Relaxed structures: Fm-3m Xe(111) on P-3m1 BaMg2Sb2(0001)

9 cells of Xe(111) on 7 of BaMg2Sb2(0001), with [01-1] along [5-4-10]; the film is strained by −2.7% and −2.7% in the plane and +1.6% along its normal. The learned potential PET-MAD placed the film on the substrate, for up to three pairs of terminations. DFT then relaxed up to 6 Å on each side of the interface, with the rest of the substrate held and the rest of the film rigid, and the same atoms of each slab alone.

The interface (Ba21Mg42Sb42Xe54), relaxed in r2SCAN+rVV10:
159
Lattice="-2.3879 12.4081 0 -9.5518 -8.2721 0 0 0 57.6" pbc="T T F"
Mg -9.556 -2.755 6.906
Mg -4.78 -2.755 6.906
Mg -7.168 1.381 6.906
Mg -2.392 1.381 6.906
Mg -9.556 5.517 6.906
Mg -4.78 5.517 6.906
Mg -2.392 9.653 6.906
Sb -9.554 -5.514 7.439
Sb -7.166 -1.378 7.439
Sb -2.39 -1.378 7.439
Sb -9.554 2.758 7.439
Sb -4.778 2.758 7.439
Sb -7.166 6.894 7.439
Sb -2.39 6.894 7.439
Ba -9.55 -8.269 9.743
Ba -7.162 -4.133 9.743
Ba -9.55 0.003 9.743
Ba -4.774 0.003 9.743
Ba -7.162 4.139 9.743
Ba -2.387 4.139 9.743
Ba -4.774 8.275 9.743
Sb -9.552 -2.757 11.926
Sb -4.776 -2.757 11.926
Sb -7.164 1.379 11.926
Sb -2.388 1.379 11.926
Sb -9.552 5.515 11.926
Sb -4.776 5.515 11.926
Sb -2.388 9.651 11.926
Mg -9.552 -5.515 12.803
Mg -7.164 -1.379 12.803
Mg -2.388 -1.379 12.803
Mg -9.552 2.757 12.803
Mg -4.776 2.757 12.803
Mg -7.164 6.893 12.803
Mg -2.388 6.893 12.803
Mg -9.552 -2.757 14.822
Mg -4.776 -2.757 14.822
Mg -7.164 1.379 14.822
Mg -2.388 1.379 14.822
Mg -9.552 5.515 14.822
Mg -4.776 5.515 14.822
Mg -2.388 9.651 14.822
Sb -9.552 -5.515 15.699
Sb -7.164 -1.379 15.699
Sb -2.388 -1.379 15.699
Sb -9.552 2.757 15.699
Sb -4.776 2.757 15.699
Sb -7.164 6.893 15.699
Sb -2.388 6.893 15.699
Ba -7.164 -4.136 17.887
Ba -9.552 0 17.887
Ba -4.776 0 17.887
Ba 0 0 17.887
Ba -7.164 4.136 17.887
Ba -2.388 4.136 17.887
Ba -4.776 8.272 17.887
Sb -9.552 -2.757 20.075
Sb -4.776 -2.757 20.075
Sb -7.164 1.379 20.075
Sb -2.388 1.379 20.075
Sb -9.552 5.515 20.075
Sb -4.776 5.515 20.075
Sb -2.388 9.651 20.075
Mg -9.552 -5.515 20.952
Mg -7.164 -1.379 20.952
Mg -2.388 -1.379 20.952
Mg -9.552 2.757 20.952
Mg -4.776 2.757 20.952
Mg -7.164 6.893 20.952
Mg -2.388 6.893 20.952
Mg -9.552 -2.757 22.971
Mg -4.776 -2.757 22.971
Mg -7.164 1.379 22.971
Mg -2.388 1.379 22.971
Mg -9.552 5.515 22.971
Mg -4.776 5.515 22.971
Mg -2.388 9.651 22.971
Sb -9.552 -5.515 23.848
Sb -7.164 -1.379 23.848
Sb -2.388 -1.379 23.848
Sb -9.552 2.757 23.848
Sb -4.776 2.757 23.848
Sb -7.164 6.893 23.848
Sb -2.388 6.893 23.848
Ba -7.166 -4.137 26.04
Ba -9.554 -0.004 26.042
Ba -4.777 0 26.039
Ba -0.003 0.001 26.041
Ba -7.162 4.136 26.041
Ba -2.389 4.136 26.044
Ba -4.776 8.271 26.04
Sb -9.55 -2.763 28.327
Sb -4.777 -2.759 28.331
Sb -7.161 1.379 28.334
Sb -2.394 1.376 28.326
Sb -9.558 5.514 28.333
Sb -4.776 5.518 28.328
Sb -2.389 9.644 28.336
Mg -9.559 -5.518 28.907
Mg -7.165 -1.381 28.891
Mg -2.39 -1.38 28.889
Mg -9.553 2.755 28.886
Mg -4.776 2.761 28.904
Mg -7.166 6.892 28.889
Mg -2.385 6.888 28.908
Xe -7.132 -3.127 32.514
Xe -3.969 -0.373 32.537
Xe -0.736 2.403 32.531
Xe -1.619 6.547 32.544
Xe -5.535 7.881 32.53
Xe -4.753 3.697 32.565
Xe -8.699 5.122 32.744
Xe -7.969 0.978 32.761
Xe -2.365 10.733 32.756
Xe -4.739 -2.66 36.147
Xe -7.951 -5.413 36.218
Xe -8.733 -1.3 36.237
Xe -1.572 0.109 36.233
Xe -5.55 1.46 36.228
Xe -2.351 4.234 36.179
Xe -6.317 5.614 36.23
Xe -3.171 8.369 36.221
Xe -9.525 2.855 36.284
Xe -9.52 -3.581 39.797
Xe -6.336 -0.823 39.797
Xe -10.316 0.555 39.797
Xe -3.152 1.934 39.797
Xe -7.132 3.313 39.797
Xe -11.112 4.691 39.797
Xe -3.948 6.07 39.797
Xe -7.928 7.449 39.797
Xe -4.744 10.206 39.797
Xe -7.132 -3.121 43.385
Xe -3.948 -0.364 43.385
Xe -7.928 1.015 43.385
Xe -0.764 2.394 43.385
Xe -4.744 3.772 43.385
Xe -8.724 5.151 43.385
Xe -1.56 6.53 43.385
Xe -5.54 7.908 43.385
Xe -2.356 10.666 43.385
Xe -7.94 -5.411 47.005
Xe -4.756 -2.654 47.005
Xe -8.736 -1.275 47.005
Xe -1.572 0.104 47.005
Xe -5.552 1.482 47.005
Xe -9.531 2.861 47.005
Xe -2.368 4.24 47.005
Xe -6.348 5.618 47.005
Xe -3.164 8.376 47.005
Xe -9.513 -3.605 50.632
Xe -6.329 -0.848 50.632
Xe -10.309 0.531 50.632
Xe -3.145 1.91 50.632
Xe -7.125 3.288 50.632
Xe -11.105 4.667 50.632
Xe -3.941 6.046 50.632
Xe -7.921 7.425 50.632
Xe -4.737 10.182 50.632

The strained slab of Fm-3m Xe(111) alone (Xe54), relaxed in r2SCAN+rVV10:
54
Lattice="-2.3879 12.4081 0 -9.5518 -8.2721 0 0 0 32" pbc="T T F"
Xe -7.142 -3.129 6.957
Xe -3.958 -0.373 6.957
Xe -7.938 1.008 6.957
Xe -0.774 2.386 6.957
Xe -4.755 3.765 6.957
Xe -8.734 5.142 6.957
Xe -1.57 6.52 6.957
Xe -5.55 7.9 6.957
Xe -2.366 10.659 6.957
Xe -7.92 -5.409 10.586
Xe -4.737 -2.653 10.586
Xe -8.717 -1.275 10.586
Xe -1.554 0.104 10.586
Xe -5.533 1.484 10.586
Xe -9.512 2.863 10.586
Xe -2.351 4.243 10.586
Xe -6.328 5.62 10.586
Xe -3.146 8.375 10.586
Xe -9.513 -3.578 14.208
Xe -6.329 -0.821 14.208
Xe -10.309 0.558 14.208
Xe -3.145 1.937 14.208
Xe -7.125 3.315 14.208
Xe -11.105 4.694 14.208
Xe -3.941 6.073 14.208
Xe -7.921 7.452 14.208
Xe -4.737 10.209 14.208
Xe -7.125 -3.118 17.797
Xe -3.941 -0.361 17.797
Xe -7.921 1.018 17.797
Xe -0.757 2.396 17.797
Xe -4.737 3.775 17.797
Xe -8.717 5.154 17.797
Xe -1.553 6.532 17.797
Xe -5.533 7.911 17.797
Xe -2.349 10.668 17.797
Xe -7.933 -5.408 21.416
Xe -4.749 -2.651 21.416
Xe -8.729 -1.272 21.416
Xe -1.565 0.106 21.416
Xe -5.545 1.485 21.416
Xe -9.524 2.864 21.416
Xe -2.361 4.242 21.416
Xe -6.341 5.621 21.416
Xe -3.157 8.378 21.416
Xe -9.506 -3.602 25.043
Xe -6.322 -0.845 25.043
Xe -10.302 0.534 25.043
Xe -3.138 1.913 25.043
Xe -7.118 3.291 25.043
Xe -11.098 4.67 25.043
Xe -3.934 6.048 25.043
Xe -7.914 7.427 25.043
Xe -4.73 10.185 25.043
